Relaxed structures from a DFT study of these cases:
- a 2-atom Pt cluster on Al(111)
- a single Pt adatom on Al(111)
- a 3-atom Pt cluster on Al(111)
- a 4-atom Pt cluster on Al(111)
- a 5-atom Pt cluster on Al(111)
- a 6-atom Pt cluster on Al(111)

They can include metastable forms and reference structures, such as a clean host or a free molecule. Learned potentials proposed many of the starting structures, and made any amorphous part.

A slab (Al64Pt), relaxed in r2SCAN+rVV10 with the first 32 atoms held:
65
Lattice="11.284 0 0 5.642 9.7722 0 0 0 25.4" pbc="T T F"
Al 1.41 0.814 2
Al 4.232 0.814 2
Al 7.052 0.814 2
Al 9.874 0.814 2
Al 2.821 3.257 2
Al 5.642 3.257 2
Al 8.463 3.257 2
Al 11.284 3.257 2
Al 4.232 5.7 2
Al 7.052 5.7 2
Al 9.874 5.7 2
Al 12.694 5.7 2
Al 5.642 8.143 2
Al 8.463 8.143 2
Al 11.284 8.143 2
Al 14.105 8.143 2
Al 2.821 1.629 4.303
Al 5.642 1.629 4.303
Al 8.463 1.629 4.303
Al 11.284 1.629 4.303
Al 4.232 4.072 4.303
Al 7.052 4.072 4.303
Al 9.874 4.072 4.303
Al 12.694 4.072 4.303
Al 5.642 6.515 4.303
Al 8.463 6.515 4.303
Al 11.284 6.515 4.303
Al 14.105 6.515 4.303
Al 7.052 8.958 4.303
Al 9.874 8.958 4.303
Al 12.694 8.958 4.303
Al 15.516 8.958 4.303
Al 2.824 0.002 6.58
Al 5.642 0.002 6.581
Al 1.416 2.442 6.583
Al 4.233 2.442 6.58
Al 7.051 2.442 6.583
Al 9.876 2.451 6.631
Al 2.827 4.888 6.582
Al 5.639 4.888 6.582
Al 8.471 4.885 6.631
Al 11.28 4.884 6.633
Al 4.234 7.331 6.579
Al 7.051 7.335 6.581
Al 9.875 7.334 6.583
Al 12.699 7.334 6.582
Al 5.646 9.769 6.581
Al 14.105 9.769 6.582
Al 1.427 0.789 8.893
Al 4.235 0.816 8.892
Al 7.042 0.79 8.894
Al 9.876 0.79 8.9
Al 2.854 3.26 8.894
Al 5.615 3.261 8.894
Al 4.234 5.705 8.895
Al 7.032 5.716 8.899
Al 12.72 5.715 8.9
Al 5.642 8.144 8.894
Al 14.11 8.144 8.895
Al 8.449 8.171 8.893
Al 11.303 8.171 8.894
Al 8.349 3.192 8.956
Al 11.405 3.191 8.955
Al 9.876 5.839 8.956
Pt 9.878 4.074 10.52

A slab (Al64Pt), relaxed in r2SCAN+rVV10 with the first 32 atoms held:
65
Lattice="11.284 0 0 5.642 9.7722 0 0 0 25.4" pbc="T T F"
Al 1.41 0.814 2
Al 4.232 0.814 2
Al 7.052 0.814 2
Al 9.874 0.814 2
Al 2.821 3.257 2
Al 5.642 3.257 2
Al 8.463 3.257 2
Al 11.284 3.257 2
Al 4.232 5.7 2
Al 7.052 5.7 2
Al 9.874 5.7 2
Al 12.694 5.7 2
Al 5.642 8.143 2
Al 8.463 8.143 2
Al 11.284 8.143 2
Al 14.105 8.143 2
Al 2.821 1.629 4.303
Al 5.642 1.629 4.303
Al 8.463 1.629 4.303
Al 11.284 1.629 4.303
Al 4.232 4.072 4.303
Al 7.052 4.072 4.303
Al 9.874 4.072 4.303
Al 12.694 4.072 4.303
Al 5.642 6.515 4.303
Al 8.463 6.515 4.303
Al 11.284 6.515 4.303
Al 14.105 6.515 4.303
Al 7.052 8.958 4.303
Al 9.874 8.958 4.303
Al 12.694 8.958 4.303
Al 15.516 8.958 4.303
Al 7.09 7.309 6.542
Al 12.661 7.31 6.543
Al 2.83 0.016 6.574
Al 5.637 0.017 6.574
Al 8.475 0.017 6.619
Al 11.275 0.015 6.621
Al 9.874 2.41 6.618
Al 4.234 2.477 6.588
Al 7.049 2.462 6.588
Al 12.701 2.461 6.59
Al 5.634 4.916 6.625
Al 8.475 4.864 6.583
Al 11.274 4.864 6.583
Al 14.117 4.915 6.624
Al 4.233 7.332 6.61
Al 9.875 7.322 6.564
Al 5.948 8.159 8.805
Al 13.804 8.159 8.805
Al 1.478 0.867 8.892
Al 4.234 0.873 8.881
Al 6.99 0.868 8.888
Al 8.478 3.196 8.921
Al 11.272 3.197 8.925
Al 2.839 3.334 8.924
Al 5.63 3.334 8.92
Al 7.124 5.664 8.89
Al 9.877 5.663 8.891
Al 12.629 5.665 8.891
Al 8.559 8.155 8.877
Al 11.193 8.157 8.877
Al 4.235 5.884 9.137
Al 9.875 0.678 9.17
Pt 15.519 8.171 10.368

A slab (Al64Pt), relaxed in RPBE with the first 32 atoms held:
65
Lattice="11.4993 0 0 5.7497 9.9587 0 0 0 25.8846" pbc="T T F"
Al 1.437 0.83 2.038
Al 4.313 0.83 2.038
Al 7.187 0.83 2.038
Al 10.062 0.83 2.038
Al 2.875 3.319 2.038
Al 5.75 3.319 2.038
Al 8.624 3.319 2.038
Al 11.499 3.319 2.038
Al 4.313 5.809 2.038
Al 7.187 5.809 2.038
Al 10.062 5.809 2.038
Al 12.936 5.809 2.038
Al 5.75 8.298 2.038
Al 8.625 8.298 2.038
Al 11.499 8.298 2.038
Al 14.374 8.298 2.038
Al 2.875 1.66 4.385
Al 5.75 1.66 4.385
Al 8.625 1.66 4.385
Al 11.499 1.66 4.385
Al 4.313 4.15 4.385
Al 7.187 4.15 4.385
Al 10.062 4.15 4.385
Al 12.936 4.15 4.385
Al 5.75 6.639 4.385
Al 8.625 6.639 4.385
Al 11.499 6.639 4.385
Al 14.374 6.639 4.385
Al 7.187 9.129 4.385
Al 10.062 9.129 4.385
Al 12.936 9.129 4.385
Al 15.812 9.129 4.385
Al 2.878 0.002 6.683
Al 5.749 0.002 6.684
Al 1.443 2.488 6.687
Al 4.314 2.489 6.684
Al 7.186 2.489 6.687
Al 10.064 2.497 6.736
Al 2.881 4.981 6.686
Al 5.747 4.982 6.686
Al 8.632 4.978 6.736
Al 11.495 4.977 6.737
Al 4.314 7.471 6.682
Al 7.186 7.475 6.685
Al 10.063 7.474 6.687
Al 12.942 7.474 6.686
Al 5.754 9.955 6.685
Al 14.374 9.956 6.686
Al 1.455 0.803 9.033
Al 4.316 0.832 9.032
Al 7.176 0.805 9.034
Al 10.065 0.805 9.039
Al 2.908 3.323 9.034
Al 5.722 3.323 9.034
Al 4.314 5.814 9.034
Al 7.166 5.825 9.039
Al 12.963 5.824 9.04
Al 5.749 8.299 9.033
Al 8.61 8.327 9.033
Al 11.518 8.326 9.034
Al 14.379 8.299 9.034
Al 8.508 3.253 9.097
Al 11.623 3.252 9.096
Al 10.064 5.95 9.097
Pt 10.066 4.151 10.69

A slab (Al64Pt), relaxed in PBEsol with the first 32 atoms held:
65
Lattice="11.3542 0 0 5.6771 9.833 0 0 0 25.558" pbc="T T F"
Al 1.419 0.819 2.012
Al 4.258 0.819 2.012
Al 7.096 0.819 2.012
Al 9.935 0.819 2.012
Al 2.838 3.277 2.012
Al 5.677 3.277 2.012
Al 8.516 3.277 2.012
Al 11.354 3.277 2.012
Al 4.258 5.735 2.012
Al 7.096 5.735 2.012
Al 9.935 5.735 2.012
Al 12.773 5.735 2.012
Al 5.677 8.194 2.012
Al 8.516 8.194 2.012
Al 11.354 8.194 2.012
Al 14.193 8.194 2.012
Al 2.838 1.639 4.33
Al 5.677 1.639 4.33
Al 8.516 1.639 4.33
Al 11.354 1.639 4.33
Al 4.258 4.097 4.33
Al 7.096 4.097 4.33
Al 9.935 4.097 4.33
Al 12.773 4.097 4.33
Al 5.677 6.556 4.33
Al 8.516 6.556 4.33
Al 11.354 6.556 4.33
Al 14.193 6.556 4.33
Al 7.096 9.014 4.33
Al 9.935 9.014 4.33
Al 12.773 9.014 4.33
Al 15.613 9.014 4.33
Al 2.84 0.001 6.607
Al 5.676 0.001 6.608
Al 1.422 2.457 6.61
Al 4.258 2.458 6.608
Al 7.095 2.458 6.611
Al 2.842 4.918 6.61
Al 5.674 4.918 6.61
Al 4.258 7.375 6.606
Al 7.094 7.378 6.61
Al 9.935 7.378 6.611
Al 12.777 7.378 6.61
Al 5.678 9.83 6.61
Al 14.192 9.83 6.61
Al 9.935 2.467 6.665
Al 8.524 4.913 6.665
Al 11.347 4.913 6.665
Al 1.435 0.792 8.93
Al 4.259 0.82 8.929
Al 7.083 0.792 8.931
Al 9.935 0.799 8.944
Al 2.871 3.28 8.931
Al 5.646 3.28 8.931
Al 4.258 5.739 8.93
Al 7.079 5.747 8.944
Al 12.792 5.747 8.944
Al 5.675 8.193 8.93
Al 8.499 8.222 8.93
Al 11.372 8.221 8.931
Al 14.195 8.193 8.93
Al 8.394 3.208 8.998
Al 11.478 3.207 8.997
Al 9.935 5.878 8.998
Pt 9.936 4.098 10.548

A slab (Al64Pt2), relaxed in r2SCAN+rVV10 with the first 32 atoms held:
66
Lattice="11.284 0 0 5.642 9.7722 0 0 0 25.4" pbc="T T F"
Al 1.41 0.814 2
Al 4.232 0.814 2
Al 7.052 0.814 2
Al 9.874 0.814 2
Al 2.821 3.257 2
Al 5.642 3.257 2
Al 8.463 3.257 2
Al 11.284 3.257 2
Al 4.232 5.7 2
Al 7.052 5.7 2
Al 9.874 5.7 2
Al 12.694 5.7 2
Al 5.642 8.143 2
Al 8.463 8.143 2
Al 11.284 8.143 2
Al 14.105 8.143 2
Al 2.821 1.629 4.303
Al 5.642 1.629 4.303
Al 8.463 1.629 4.303
Al 11.284 1.629 4.303
Al 4.232 4.072 4.303
Al 7.052 4.072 4.303
Al 9.874 4.072 4.303
Al 12.694 4.072 4.303
Al 5.642 6.515 4.303
Al 8.463 6.515 4.303
Al 11.284 6.515 4.303
Al 14.105 6.515 4.303
Al 7.052 8.958 4.303
Al 9.874 8.958 4.303
Al 12.694 8.958 4.303
Al 15.516 8.958 4.303
Al 11.235 4.849 6.543
Al 5.638 0.03 6.569
Al 11.281 0.037 6.641
Al 2.833 0.051 6.577
Al 7.06 2.436 6.583
Al 9.853 2.393 6.605
Al 4.223 2.5 6.616
Al 12.707 2.489 6.623
Al 5.661 4.896 6.581
Al 8.465 4.866 6.561
Al 14.105 4.898 6.64
Al 7.083 7.343 6.555
Al 9.865 7.338 6.552
Al 12.666 7.309 6.563
Al 15.52 7.344 6.609
Al 14.121 9.749 6.666
Al 12.373 5.648 8.815
Al 7.009 0.8 8.899
Al 4.245 0.941 8.902
Al 1.515 0.959 8.923
Al 8.459 3.164 8.915
Al 11.19 3.151 8.91
Al 5.698 3.302 8.89
Al 7.202 5.692 8.875
Al 9.795 5.669 8.865
Al 4.605 5.902 8.939
Al 13.777 8 8.939
Al 8.569 8.217 8.862
Al 11.165 8.193 8.853
Al 5.987 8.251 8.861
Al 9.867 0.648 9.239
Al 2.867 3.509 9.187
Pt 14.092 5.754 10.397
Pt 15.537 8.213 10.431

A slab (Al64Pt2), relaxed in r2SCAN+rVV10 with the first 32 atoms held:
66
Lattice="11.284 0 0 5.642 9.7722 0 0 0 25.4" pbc="T T F"
Al 1.41 0.814 2
Al 4.232 0.814 2
Al 7.052 0.814 2
Al 9.874 0.814 2
Al 2.821 3.257 2
Al 5.642 3.257 2
Al 8.463 3.257 2
Al 11.284 3.257 2
Al 4.232 5.7 2
Al 7.052 5.7 2
Al 9.874 5.7 2
Al 12.694 5.7 2
Al 5.642 8.143 2
Al 8.463 8.143 2
Al 11.284 8.143 2
Al 14.105 8.143 2
Al 2.821 1.629 4.303
Al 5.642 1.629 4.303
Al 8.463 1.629 4.303
Al 11.284 1.629 4.303
Al 4.232 4.072 4.303
Al 7.052 4.072 4.303
Al 9.874 4.072 4.303
Al 12.694 4.072 4.303
Al 5.642 6.515 4.303
Al 8.463 6.515 4.303
Al 11.284 6.515 4.303
Al 14.105 6.515 4.303
Al 7.052 8.958 4.303
Al 9.874 8.958 4.303
Al 12.694 8.958 4.303
Al 15.516 8.958 4.303
Al 8.475 0.006 6.628
Al 11.283 0.001 6.59
Al 1.419 2.441 6.569
Al 4.223 2.442 6.569
Al 7.056 2.446 6.644
Al 9.884 2.428 6.617
Al 2.827 4.892 6.572
Al 5.653 4.894 6.628
Al 8.454 4.902 6.617
Al 11.298 4.895 6.568
Al 4.232 7.33 6.578
Al 7.053 7.328 6.59
Al 9.875 7.338 6.569
Al 12.703 7.332 6.572
Al 8.457 9.769 6.574
Al 11.279 9.765 6.569
Al 6.944 0.727 8.924
Al 1.446 0.828 8.884
Al 4.195 0.794 8.878
Al 5.511 3.209 8.924
Al 2.804 3.27 8.874
Al 8.617 3.345 8.916
Al 11.357 3.287 8.875
Al 4.235 5.713 8.908
Al 9.935 5.749 8.875
Al 12.721 5.716 8.876
Al 5.649 8.147 8.883
Al 11.286 8.123 8.874
Al 14.117 8.142 8.909
Al 8.492 8.167 8.885
Al 10.005 0.764 9.004
Al 7.074 5.838 9.006
Pt 8.404 1.602 10.544
Pt 7.003 4.032 10.544

A slab (Al64Pt2), relaxed in r2SCAN+rVV10 with the first 32 atoms held:
66
Lattice="11.284 0 0 5.642 9.7722 0 0 0 25.4" pbc="T T F"
Al 1.41 0.814 2
Al 4.232 0.814 2
Al 7.052 0.814 2
Al 9.874 0.814 2
Al 2.821 3.257 2
Al 5.642 3.257 2
Al 8.463 3.257 2
Al 11.284 3.257 2
Al 4.232 5.7 2
Al 7.052 5.7 2
Al 9.874 5.7 2
Al 12.694 5.7 2
Al 5.642 8.143 2
Al 8.463 8.143 2
Al 11.284 8.143 2
Al 14.105 8.143 2
Al 2.821 1.629 4.303
Al 5.642 1.629 4.303
Al 8.463 1.629 4.303
Al 11.284 1.629 4.303
Al 4.232 4.072 4.303
Al 7.052 4.072 4.303
Al 9.874 4.072 4.303
Al 12.694 4.072 4.303
Al 5.642 6.515 4.303
Al 8.463 6.515 4.303
Al 11.284 6.515 4.303
Al 14.105 6.515 4.303
Al 7.052 8.958 4.303
Al 9.874 8.958 4.303
Al 12.694 8.958 4.303
Al 15.516 8.958 4.303
Al 8.463 0 6.582
Al 1.412 2.445 6.59
Al 4.227 2.445 6.589
Al 7.058 2.447 6.591
Al 9.866 2.452 6.585
Al 2.82 4.882 6.589
Al 5.649 4.89 6.588
Al 8.461 4.896 6.581
Al 11.275 4.892 6.588
Al 4.239 7.332 6.589
Al 7.059 7.324 6.582
Al 9.862 7.323 6.58
Al 12.685 7.331 6.588
Al 5.645 9.763 6.586
Al 8.464 9.763 6.588
Al 11.282 9.765 6.59
Al 1.444 0.812 8.906
Al 4.198 0.813 8.906
Al 6.916 0.89 8.897
Al 10.013 0.899 8.874
Al 2.821 3.257 8.912
Al 5.626 3.285 8.906
Al 8.463 3.32 8.901
Al 11.298 3.289 8.906
Al 4.247 5.671 8.906
Al 7.052 5.702 8.903
Al 9.869 5.702 8.903
Al 12.675 5.671 8.906
Al 14.099 7.983 8.886
Al 5.692 8.114 8.905
Al 8.461 8.14 8.903
Al 11.228 8.111 8.898
Pt 8.491 0.001 10.42
Pt 8.764 0.045 12.771

A slab (Al64Pt2), relaxed in RPBE with the first 32 atoms held:
66
Lattice="11.4993 0 0 5.7497 9.9587 0 0 0 25.8846" pbc="T T F"
Al 1.437 0.83 2.038
Al 4.313 0.83 2.038
Al 7.187 0.83 2.038
Al 10.062 0.83 2.038
Al 2.875 3.319 2.038
Al 5.75 3.319 2.038
Al 8.624 3.319 2.038
Al 11.499 3.319 2.038
Al 4.313 5.809 2.038
Al 7.187 5.809 2.038
Al 10.062 5.809 2.038
Al 12.936 5.809 2.038
Al 5.75 8.298 2.038
Al 8.625 8.298 2.038
Al 11.499 8.298 2.038
Al 14.374 8.298 2.038
Al 2.875 1.66 4.385
Al 5.75 1.66 4.385
Al 8.625 1.66 4.385
Al 11.499 1.66 4.385
Al 4.313 4.15 4.385
Al 7.187 4.15 4.385
Al 10.062 4.15 4.385
Al 12.936 4.15 4.385
Al 5.75 6.639 4.385
Al 8.625 6.639 4.385
Al 11.499 6.639 4.385
Al 14.374 6.639 4.385
Al 7.187 9.129 4.385
Al 10.062 9.129 4.385
Al 12.936 9.129 4.385
Al 15.812 9.129 4.385
Al 11.451 4.936 6.65
Al 10.052 7.477 6.648
Al 2.885 0.05 6.674
Al 5.75 0.026 6.667
Al 10.038 2.429 6.707
Al 7.193 2.482 6.685
Al 12.95 2.535 6.722
Al 4.301 2.55 6.717
Al 5.755 4.998 6.696
Al 8.622 4.96 6.662
Al 12.912 7.44 6.681
Al 7.207 7.484 6.663
Al 15.809 7.482 6.739
Al 11.491 0.035 6.756
Al 14.37 4.988 6.769
Al 14.395 9.922 6.78
Al 7.153 0.814 9.034
Al 4.339 0.959 9.028
Al 8.617 3.228 9.048
Al 11.399 3.2 9.044
Al 5.799 3.374 9.027
Al 12.598 5.741 8.982
Al 7.342 5.801 9.014
Al 9.978 5.784 8.995
Al 6.134 8.446 9.026
Al 8.749 8.374 8.991
Al 11.384 8.351 8.982
Al 1.563 0.999 9.057
Al 4.71 6.067 9.137
Al 14.031 8.137 9.119
Al 10.057 0.645 9.405
Al 2.93 3.592 9.372
Pt 14.354 5.852 10.59
Pt 15.853 8.36 10.61

A slab (Al64Pt2), relaxed in PBEsol with the first 32 atoms held:
66
Lattice="11.3542 0 0 5.6771 9.833 0 0 0 25.558" pbc="T T F"
Al 1.419 0.819 2.012
Al 4.258 0.819 2.012
Al 7.096 0.819 2.012
Al 9.935 0.819 2.012
Al 2.838 3.277 2.012
Al 5.677 3.277 2.012
Al 8.516 3.277 2.012
Al 11.354 3.277 2.012
Al 4.258 5.735 2.012
Al 7.096 5.735 2.012
Al 9.935 5.735 2.012
Al 12.773 5.735 2.012
Al 5.677 8.194 2.012
Al 8.516 8.194 2.012
Al 11.354 8.194 2.012
Al 14.193 8.194 2.012
Al 2.838 1.639 4.33
Al 5.677 1.639 4.33
Al 8.516 1.639 4.33
Al 11.354 1.639 4.33
Al 4.258 4.097 4.33
Al 7.096 4.097 4.33
Al 9.935 4.097 4.33
Al 12.773 4.097 4.33
Al 5.677 6.556 4.33
Al 8.516 6.556 4.33
Al 11.354 6.556 4.33
Al 14.193 6.556 4.33
Al 7.096 9.014 4.33
Al 9.935 9.014 4.33
Al 12.773 9.014 4.33
Al 15.613 9.014 4.33
Al 5.674 0.026 6.596
Al 2.847 0.051 6.604
Al 7.102 2.447 6.614
Al 9.914 2.4 6.639
Al 4.246 2.517 6.646
Al 5.691 4.927 6.613
Al 8.514 4.895 6.59
Al 11.304 4.873 6.575
Al 12.741 7.348 6.597
Al 7.12 7.387 6.586
Al 9.923 7.382 6.578
Al 15.614 7.393 6.647
Al 11.349 0.039 6.679
Al 12.789 2.507 6.657
Al 14.192 4.928 6.69
Al 14.212 9.803 6.705
Al 7.059 0.8 8.943
Al 4.276 0.946 8.935
Al 5.727 3.325 8.933
Al 7.25 5.725 8.918
Al 9.848 5.706 8.902
Al 12.431 5.673 8.872
Al 11.232 8.244 8.89
Al 6.048 8.321 8.913
Al 8.632 8.267 8.899
Al 1.531 0.974 8.967
Al 8.51 3.181 8.954
Al 11.255 3.158 8.956
Al 4.649 5.96 8.994
Al 13.85 8.037 8.989
Al 9.928 0.622 9.325
Al 2.883 3.545 9.287
Pt 14.177 5.803 10.435
Pt 15.643 8.216 10.464

A slab (Al64Pt2), relaxed in RPBE with the first 32 atoms held:
66
Lattice="11.4993 0 0 5.7497 9.9587 0 0 0 25.8846" pbc="T T F"
Al 1.437 0.83 2.038
Al 4.313 0.83 2.038
Al 7.187 0.83 2.038
Al 10.062 0.83 2.038
Al 2.875 3.319 2.038
Al 5.75 3.319 2.038
Al 8.624 3.319 2.038
Al 11.499 3.319 2.038
Al 4.313 5.809 2.038
Al 7.187 5.809 2.038
Al 10.062 5.809 2.038
Al 12.936 5.809 2.038
Al 5.75 8.298 2.038
Al 8.625 8.298 2.038
Al 11.499 8.298 2.038
Al 14.374 8.298 2.038
Al 2.875 1.66 4.385
Al 5.75 1.66 4.385
Al 8.625 1.66 4.385
Al 11.499 1.66 4.385
Al 4.313 4.15 4.385
Al 7.187 4.15 4.385
Al 10.062 4.15 4.385
Al 12.936 4.15 4.385
Al 5.75 6.639 4.385
Al 8.625 6.639 4.385
Al 11.499 6.639 4.385
Al 14.374 6.639 4.385
Al 7.187 9.129 4.385
Al 10.062 9.129 4.385
Al 12.936 9.129 4.385
Al 15.812 9.129 4.385
Al 8.624 0 6.705
Al 1.438 2.49 6.693
Al 4.309 2.491 6.691
Al 7.194 2.487 6.704
Al 10.053 2.491 6.699
Al 2.874 4.977 6.691
Al 5.756 4.983 6.69
Al 8.623 4.988 6.681
Al 11.492 4.984 6.69
Al 7.193 7.465 6.682
Al 10.051 7.464 6.68
Al 12.931 7.476 6.702
Al 15.814 7.477 6.702
Al 5.746 9.951 6.7
Al 8.625 9.951 6.69
Al 11.504 9.952 6.704
Al 1.469 0.83 9.048
Al 4.28 0.829 9.046
Al 2.875 3.319 9.045
Al 5.734 3.345 9.045
Al 11.515 3.349 9.046
Al 8.624 3.389 9.038
Al 4.327 5.781 9.045
Al 7.183 5.809 9.04
Al 10.061 5.808 9.039
Al 12.919 5.781 9.045
Al 5.806 8.266 9.041
Al 8.621 8.3 9.039
Al 11.436 8.263 9.038
Al 7.058 0.901 9.071
Al 10.196 0.911 9.055
Al 14.368 8.147 9.062
Pt 8.649 0.001 10.641
Pt 8.893 0.046 13.05

A slab (Al64Pt2), relaxed in PBEsol with the first 32 atoms held:
66
Lattice="11.3542 0 0 5.6771 9.833 0 0 0 25.558" pbc="T T F"
Al 1.419 0.819 2.012
Al 4.258 0.819 2.012
Al 7.096 0.819 2.012
Al 9.935 0.819 2.012
Al 2.838 3.277 2.012
Al 5.677 3.277 2.012
Al 8.516 3.277 2.012
Al 11.354 3.277 2.012
Al 4.258 5.735 2.012
Al 7.096 5.735 2.012
Al 9.935 5.735 2.012
Al 12.773 5.735 2.012
Al 5.677 8.194 2.012
Al 8.516 8.194 2.012
Al 11.354 8.194 2.012
Al 14.193 8.194 2.012
Al 2.838 1.639 4.33
Al 5.677 1.639 4.33
Al 8.516 1.639 4.33
Al 11.354 1.639 4.33
Al 4.258 4.097 4.33
Al 7.096 4.097 4.33
Al 9.935 4.097 4.33
Al 12.773 4.097 4.33
Al 5.677 6.556 4.33
Al 8.516 6.556 4.33
Al 11.354 6.556 4.33
Al 14.193 6.556 4.33
Al 7.096 9.014 4.33
Al 9.935 9.014 4.33
Al 12.773 9.014 4.33
Al 15.613 9.014 4.33
Al 8.515 0 6.616
Al 1.421 2.459 6.618
Al 4.254 2.46 6.617
Al 7.102 2.461 6.622
Al 9.927 2.467 6.616
Al 2.838 4.913 6.617
Al 5.684 4.92 6.616
Al 8.514 4.926 6.61
Al 11.346 4.922 6.616
Al 4.265 7.378 6.62
Al 7.102 7.37 6.612
Al 9.924 7.369 6.609
Al 12.764 7.378 6.619
Al 5.679 9.823 6.617
Al 8.517 9.824 6.616
Al 11.353 9.825 6.622
Al 1.455 0.819 8.944
Al 4.224 0.818 8.943
Al 6.957 0.896 8.94
Al 10.079 0.907 8.916
Al 2.838 3.277 8.948
Al 5.66 3.306 8.944
Al 8.515 3.338 8.945
Al 11.371 3.31 8.944
Al 4.274 5.706 8.944
Al 7.095 5.737 8.942
Al 9.931 5.737 8.941
Al 12.754 5.705 8.943
Al 14.186 8.03 8.928
Al 5.724 8.167 8.95
Al 8.513 8.193 8.941
Al 11.299 8.163 8.942
Pt 8.545 0 10.457
Pt 8.832 0.043 12.811

A slab (Al64Pt3), relaxed in r2SCAN+rVV10 with the first 32 atoms held:
67
Lattice="11.284 0 0 5.642 9.7722 0 0 0 25.4" pbc="T T F"
Al 1.41 0.814 2
Al 4.232 0.814 2
Al 7.052 0.814 2
Al 9.874 0.814 2
Al 2.821 3.257 2
Al 5.642 3.257 2
Al 8.463 3.257 2
Al 11.284 3.257 2
Al 4.232 5.7 2
Al 7.052 5.7 2
Al 9.874 5.7 2
Al 12.694 5.7 2
Al 5.642 8.143 2
Al 8.463 8.143 2
Al 11.284 8.143 2
Al 14.105 8.143 2
Al 2.821 1.629 4.303
Al 5.642 1.629 4.303
Al 8.463 1.629 4.303
Al 11.284 1.629 4.303
Al 4.232 4.072 4.303
Al 7.052 4.072 4.303
Al 9.874 4.072 4.303
Al 12.694 4.072 4.303
Al 5.642 6.515 4.303
Al 8.463 6.515 4.303
Al 11.284 6.515 4.303
Al 14.105 6.515 4.303
Al 7.052 8.958 4.303
Al 9.874 8.958 4.303
Al 12.694 8.958 4.303
Al 15.516 8.958 4.303
Al 2.817 0.014 6.565
Al 5.644 0.07 6.619
Al 1.407 2.434 6.568
Al 9.932 2.392 6.55
Al 4.217 2.491 6.591
Al 7.047 2.463 6.623
Al 8.509 4.846 6.567
Al 5.655 4.91 6.62
Al 11.295 4.89 6.553
Al 14.096 4.926 6.609
Al 7.088 7.284 6.581
Al 9.887 7.351 6.551
Al 12.681 7.386 6.588
Al 15.513 7.351 6.625
Al 8.473 0.068 6.702
Al 5.641 9.727 6.66
Al 8.763 3.098 8.827
Al 9.941 5.693 8.842
Al 1.43 0.758 8.894
Al 4.121 0.928 8.874
Al 11.321 3.164 8.89
Al 2.613 3.32 8.902
Al 7.364 5.502 8.948
Al 12.501 5.764 8.876
Al 8.546 8.129 8.854
Al 11.119 8.277 8.912
Al 5.166 3.604 8.997
Al 3.777 5.999 9.032
Al 5.964 7.913 8.963
Al 13.666 8.387 8.956
Al 9.961 0.584 9.243
Al 6.856 1.113 9.186
Pt 7.021 3.328 10.38
Pt 15.47 8.15 10.443
Pt 5.61 5.747 10.494

A slab (Al64Pt3), relaxed in r2SCAN+rVV10 with the first 32 atoms held:
67
Lattice="11.284 0 0 5.642 9.7722 0 0 0 25.4" pbc="T T F"
Al 1.41 0.814 2
Al 4.232 0.814 2
Al 7.052 0.814 2
Al 9.874 0.814 2
Al 2.821 3.257 2
Al 5.642 3.257 2
Al 8.463 3.257 2
Al 11.284 3.257 2
Al 4.232 5.7 2
Al 7.052 5.7 2
Al 9.874 5.7 2
Al 12.694 5.7 2
Al 5.642 8.143 2
Al 8.463 8.143 2
Al 11.284 8.143 2
Al 14.105 8.143 2
Al 2.821 1.629 4.303
Al 5.642 1.629 4.303
Al 8.463 1.629 4.303
Al 11.284 1.629 4.303
Al 4.232 4.072 4.303
Al 7.052 4.072 4.303
Al 9.874 4.072 4.303
Al 12.694 4.072 4.303
Al 5.642 6.515 4.303
Al 8.463 6.515 4.303
Al 11.284 6.515 4.303
Al 14.105 6.515 4.303
Al 7.052 8.958 4.303
Al 9.874 8.958 4.303
Al 12.694 8.958 4.303
Al 15.516 8.958 4.303
Al 2.821 0.022 6.605
Al 5.646 0.015 6.6
Al 8.469 0.008 6.565
Al 11.268 0.013 6.558
Al 4.234 2.441 6.601
Al 7.061 2.445 6.566
Al 9.872 2.442 6.569
Al 12.696 2.454 6.569
Al 2.832 4.881 6.582
Al 5.642 4.885 6.597
Al 8.455 4.881 6.595
Al 11.297 4.876 6.56
Al 7.032 7.321 6.599
Al 9.876 7.332 6.607
Al 12.708 7.331 6.565
Al 15.504 7.327 6.567
Al 7.076 0.84 8.887
Al 9.855 0.838 8.878
Al 1.35 0.858 8.868
Al 5.648 3.25 8.886
Al 11.286 3.238 8.872
Al 2.796 3.28 8.903
Al 8.462 3.267 8.908
Al 9.977 5.614 8.886
Al 4.191 5.716 8.901
Al 12.725 5.692 8.881
Al 11.412 8.134 8.907
Al 5.562 8.182 8.863
Al 8.317 8.203 8.912
Al 14.121 8.165 8.873
Al 4.228 0.943 9.025
Al 6.912 5.644 9
Pt 8.536 6.44 10.544
Pt 9.916 8.889 10.556
Pt 9.337 7.591 12.629
